Relaxed structures: Cmcm CsCuO(110) on F-43m BeSe(110)

3 cells of CsCuO(110) on 5 of BeSe(110), with [001] along [001]; the film is strained by +4.9% and +2.5% in the plane and −2.4% along its normal. The learned potential PET-MAD placed the film on the substrate, for up to three pairs of terminations. DFT then relaxed up to 6 Å on each side of the interface, with the rest of the substrate held and the rest of the film rigid, and the same atoms of each slab alone.

The interface (50 Be, 30 Cs, 30 Cu, 30 O and 50 Se atoms), relaxed in r2SCAN+rVV10:
190
Lattice="0 5.1555 0 -18.2275 0 0 0 0 56" pbc="T T F"
Se -18.225 1.208 6.74
Se -14.58 1.208 6.74
Se -10.934 1.208 6.74
Se -7.289 1.208 6.74
Se -3.643 1.208 6.74
Be -16.403 2.209 7.288
Be -12.757 2.209 7.288
Be -9.112 2.209 7.288
Be -5.466 2.209 7.288
Be -1.821 2.209 7.288
Be -18.225 0.011 8.618
Be -14.579 0.011 8.618
Be -10.934 0.011 8.618
Be -7.288 0.011 8.618
Be -3.643 0.011 8.618
Se -16.403 3.871 8.68
Se -12.758 3.871 8.68
Se -9.112 3.871 8.68
Se -5.467 3.871 8.68
Se -1.821 3.871 8.68
Se -14.581 1.28 10.487
Se -10.936 1.28 10.487
Se -7.29 1.28 10.487
Se -3.645 1.28 10.487
Se 0.001 1.28 10.487
Be -16.403 2.573 10.509
Be -12.758 2.573 10.509
Be -9.112 2.573 10.509
Be -5.467 2.573 10.509
Be -1.821 2.573 10.509
Be -14.582 0 12.308
Be -10.936 0 12.308
Be -7.291 0 12.308
Be -3.646 0 12.308
Be 0 0 12.308
Se -16.405 3.867 12.308
Se -12.759 3.867 12.308
Se -9.114 3.867 12.308
Se -5.468 3.867 12.308
Se -1.823 3.867 12.308
Se -14.582 1.289 14.131
Se -10.936 1.289 14.131
Se -7.291 1.289 14.131
Se -3.646 1.289 14.131
Se 0 1.289 14.131
Be -16.405 2.578 14.131
Be -12.759 2.578 14.131
Be -9.114 2.578 14.131
Be -5.468 2.578 14.131
Be -1.823 2.578 14.131
Be -14.582 0 15.954
Be -10.936 0 15.954
Be -7.291 0 15.954
Be -3.646 0 15.954
Be 0 0 15.954
Se -16.405 3.867 15.954
Se -12.759 3.867 15.954
Se -9.114 3.867 15.954
Se -5.468 3.867 15.954
Se -1.823 3.867 15.954
Se -14.582 1.289 17.777
Se -10.936 1.289 17.777
Se -7.291 1.289 17.777
Se -3.646 1.289 17.777
Se 0 1.289 17.777
Be -16.405 2.578 17.777
Be -12.759 2.578 17.777
Be -9.114 2.578 17.777
Be -5.468 2.578 17.777
Be -1.823 2.578 17.777
Se -16.404 3.86 19.604
Se -12.759 3.858 19.608
Se -9.115 3.86 19.601
Se -5.468 3.857 19.609
Se -1.823 3.857 19.605
Be -7.29 5.149 19.578
Be -3.647 5.149 19.584
Be 0.001 5.149 19.581
Be -14.581 5.151 19.579
Be -10.938 5.15 19.583
Se -18.221 1.301 21.41
Se -14.584 1.301 21.412
Se -10.936 1.301 21.415
Se -7.289 1.3 21.407
Se -3.651 1.297 21.421
Be -16.404 2.606 21.48
Be -12.758 2.596 21.479
Be -9.113 2.6 21.468
Be -5.471 2.602 21.488
Be -1.821 2.59 21.469
Be -14.595 4.762 22.749
Be -7.277 4.759 22.738
Be -18.199 4.796 22.788
Be -10.934 4.818 22.824
Be -3.672 4.79 22.803
Se -9.11 3.811 23.34
Se -1.817 3.828 23.331
Se -16.4 3.787 23.375
Se -12.76 3.816 23.36
Se -5.477 3.785 23.386
Cs -8.083 1.438 25.982
Cs -14.243 1.522 25.97
Cs -2.084 1.431 26.066
O -3.735 4.072 27.044
O -15.87 4.155 27.044
O -9.794 4.159 26.989
Cu -4.903 0.196 27.546
Cu -17.04 0.279 27.534
Cu -10.964 0.284 27.478
Cu -4.895 2.784 27.54
Cu -17.033 2.866 27.53
Cu -10.951 2.865 27.474
O -12.116 1.579 28.015
O -6.056 1.493 28.078
O -18.196 1.575 28.065
Cs -13.767 4.122 29.059
Cs -7.736 4.057 29.077
Cs -1.638 4.086 29.086
Cs -17.272 1.549 30.97
Cs -11.196 1.549 30.97
Cs -5.12 1.549 30.97
O -12.922 4.093 31.902
O -6.846 4.093 31.902
O -0.77 4.093 31.902
Cu -14.029 0.218 32.545
Cu -7.954 0.218 32.545
Cu -1.878 0.218 32.545
Cu -14.029 2.796 32.546
Cu -7.954 2.796 32.546
Cu -1.878 2.796 32.546
O -15.138 1.499 33.187
O -9.062 1.499 33.187
O -2.986 1.499 33.187
Cs -16.863 4.05 34.123
Cs -10.787 4.05 34.123
Cs -4.712 4.05 34.123
Cs -14.151 1.549 36.022
Cs -8.075 1.549 36.022
Cs -2 1.549 36.022
O -15.877 4.093 36.954
O -9.801 4.093 36.954
O -3.725 4.093 36.954
Cu -16.984 0.218 37.597
Cu -10.909 0.218 37.597
Cu -4.833 0.218 37.597
Cu -16.984 2.796 37.598
Cu -10.909 2.796 37.598
Cu -4.833 2.796 37.598
O -18.093 1.499 38.239
O -12.017 1.499 38.239
O -5.941 1.499 38.239
Cs -13.742 4.05 39.175
Cs -7.667 4.05 39.175
Cs -1.591 4.05 39.175
Cs -17.106 1.549 41.074
Cs -11.03 1.549 41.074
Cs -4.954 1.549 41.074
O -12.756 4.093 42.006
O -6.68 4.093 42.006
O -0.604 4.093 42.006
Cu -13.864 0.218 42.649
Cu -7.788 0.218 42.649
Cu -1.712 0.218 42.649
Cu -13.863 2.796 42.65
Cu -7.788 2.796 42.65
Cu -1.712 2.796 42.65
O -14.972 1.499 43.291
O -8.896 1.499 43.291
O -2.82 1.499 43.291
Cs -16.697 4.05 44.226
Cs -10.622 4.05 44.226
Cs -4.546 4.05 44.226
Cs -14.12 1.495 46.13
Cs -8.044 1.495 46.13
Cs -1.968 1.495 46.13
O -15.764 4.07 47.183
O -9.689 4.07 47.183
O -3.613 4.07 47.183
Cu -16.934 0.209 47.714
Cu -10.858 0.209 47.714
Cu -4.782 0.209 47.714
Cu -16.932 2.777 47.717
Cu -10.856 2.777 47.717
Cu -4.78 2.777 47.717
O -18.104 1.493 48.229
O -12.028 1.493 48.229
O -5.952 1.493 48.229
Cs -13.657 4.063 49.23
Cs -7.582 4.063 49.23
Cs -1.506 4.063 49.23

The strained slab of Cmcm CsCuO(110) alone (30 Cs, 30 Cu and 30 O atoms), relaxed in r2SCAN+rVV10:
90
Lattice="0 5.1555 0 -18.2275 0 0 0 0 38.4" pbc="T T F"
Cs -14.266 1.571 7.625
Cs -8.191 1.571 7.625
Cs -2.115 1.571 7.625
O -15.903 4.148 8.578
O -9.827 4.148 8.578
O -3.751 4.148 8.578
Cu -17.073 0.276 9.093
Cu -10.998 0.276 9.093
Cu -4.922 0.276 9.093
Cu -17.074 2.865 9.092
Cu -10.998 2.865 9.092
Cu -4.922 2.865 9.092
O -12.163 1.57 9.627
O -6.087 1.57 9.627
O -0.011 1.57 9.627
Cs -13.821 4.146 10.683
Cs -7.745 4.146 10.683
Cs -1.669 4.146 10.683
Cs -17.302 1.581 12.57
Cs -11.226 1.581 12.57
Cs -5.151 1.581 12.57
O -12.952 4.125 13.502
O -6.876 4.125 13.502
O -0.8 4.125 13.502
Cu -14.059 0.25 14.145
Cu -7.984 0.25 14.145
Cu -1.908 0.25 14.145
Cu -14.059 2.828 14.146
Cu -7.984 2.828 14.146
Cu -1.908 2.828 14.146
O -15.168 1.531 14.787
O -9.092 1.531 14.787
O -3.016 1.531 14.787
Cs -16.893 4.082 15.722
Cs -10.818 4.082 15.722
Cs -4.742 4.082 15.722
Cs -14.181 1.581 17.622
Cs -8.105 1.581 17.622
Cs -2.03 1.581 17.622
O -15.907 4.125 18.554
O -9.831 4.125 18.554
O -3.755 4.125 18.554
Cu -17.015 0.25 19.197
Cu -10.939 0.25 19.197
Cu -4.863 0.25 19.197
Cu -17.014 2.828 19.198
Cu -10.939 2.828 19.198
Cu -4.863 2.828 19.198
O -18.123 1.531 19.839
O -12.047 1.531 19.839
O -5.971 1.531 19.839
Cs -13.773 4.082 20.774
Cs -7.697 4.082 20.774
Cs -1.621 4.082 20.774
Cs -17.136 1.581 22.674
Cs -11.06 1.581 22.674
Cs -4.984 1.581 22.674
O -12.786 4.125 23.606
O -6.71 4.125 23.606
O -0.634 4.125 23.606
Cu -13.894 0.25 24.249
Cu -7.818 0.25 24.249
Cu -1.742 0.25 24.249
Cu -13.893 2.828 24.25
Cu -7.818 2.828 24.25
Cu -1.742 2.828 24.25
O -15.002 1.531 24.891
O -8.926 1.531 24.891
O -2.85 1.531 24.891
Cs -16.727 4.082 25.826
Cs -10.652 4.082 25.826
Cs -4.576 4.082 25.826
Cs -14.15 1.527 27.73
Cs -8.074 1.527 27.73
Cs -1.998 1.527 27.73
O -15.794 4.103 28.783
O -9.719 4.103 28.783
O -3.643 4.103 28.783
Cu -16.964 0.241 29.314
Cu -10.888 0.241 29.314
Cu -4.812 0.241 29.314
Cu -16.962 2.81 29.317
Cu -10.886 2.81 29.317
Cu -4.811 2.81 29.317
O -18.134 1.525 29.829
O -12.058 1.525 29.829
O -5.982 1.525 29.829
Cs -13.687 4.096 30.83
Cs -7.612 4.096 30.83
Cs -1.536 4.096 30.83
